Crystal record: Fr2Rb6Te3Se (Fmm2)

This crystal was derived from FrRb3Te2 (P-4m2; itself a constructed crystal) by replacing 25% of the Te by Se in an ordered pattern.

r2SCAN: meta-GGA DFT (our DFT code), gave the structure
HSE06: hybrid DFT (VASP), relaxed for itself
PBEsol: plane-wave DFT (our DFT code), relaxed for itself

Computing times, on virtual CPUs of a shared AMD EPYC server
Method | k-points | One run
r2SCAN (our DFT code) | 3×3×3 | 74 s on 2 CPUs
PBEsol (our DFT code) | 3×3×3 | 75 s on 1 CPU
MS0 (VASP) | 3×3×3 | not given
HSE06 (VASP) | 2×2×2 | not given
One run is the wall time to compute the 12-atom cell from scratch, at fixed geometry with those k-points, plus any analysis of its bands, orbitals and charges, which differs between methods. Semilocal runs correct the energies, forces and stresses of HSE06 (VASP) for a coarse k-mesh, and a single run's time leaves them out.

Spin-orbit coupling is left out of the properties listed below, though the crystal holds Te. The HSE06 k-mesh is coarse, which can put its gap about 0.05 eV off.

Band gap (eV): r2SCAN gives 1.94, HSE06 gives 2.33, PBEsol gives 1.55
Formation energy (eV/atom): r2SCAN gives −1.196, HSE06 gives −1.097, PBEsol gives −0.979
Volume per atom (Å³): r2SCAN gives 52.73, HSE06 gives 52.78, PBEsol gives 50.31
Mean static permittivity: r2SCAN gives 6.0, PBEsol gives 6.5
Bulk modulus (GPa): PBEsol gives 13
Harmonic-mean electron mass (m_e): r2SCAN gives 0.311, HSE06 gives 0.306, PBEsol gives 0.287

In r2SCAN the gap is indirect; the valence edge is mainly Te p and Se p; the conduction edge is mainly Rb s and Fr s.

At 0 K, r2SCAN finds no imaginary vibration at the zone centre. Its r2SCAN energy of mixing from FrRb3Te2 and FrRb3Se2 in the P-4m2 structure is +4 meV/atom.

The crystal is orthorhombic (Fmm2). Its primitive cell in extended XYZ format, in Å:
12
Lattice="-6.0725 6.0739 0 -6.0725 -6.0739 0 6.0725 0 8.5786" pbc="T T T"
Rb -3.09 -3.037 0.038
Rb -9.055 -3.037 0.038
Rb -3.123 -3.037 4.232
Rb -2.949 3.037 4.232
Rb 0 0.088 4.241
Rb -6.073 -0.088 4.241
Se -6.072 -3.037 2.253
Te -6.072 3.037 2.233
Te 3.036 0 6.338
Te -3.036 0 6.338
Fr -6.072 -5.962 0.065
Fr -6.072 -0.111 0.065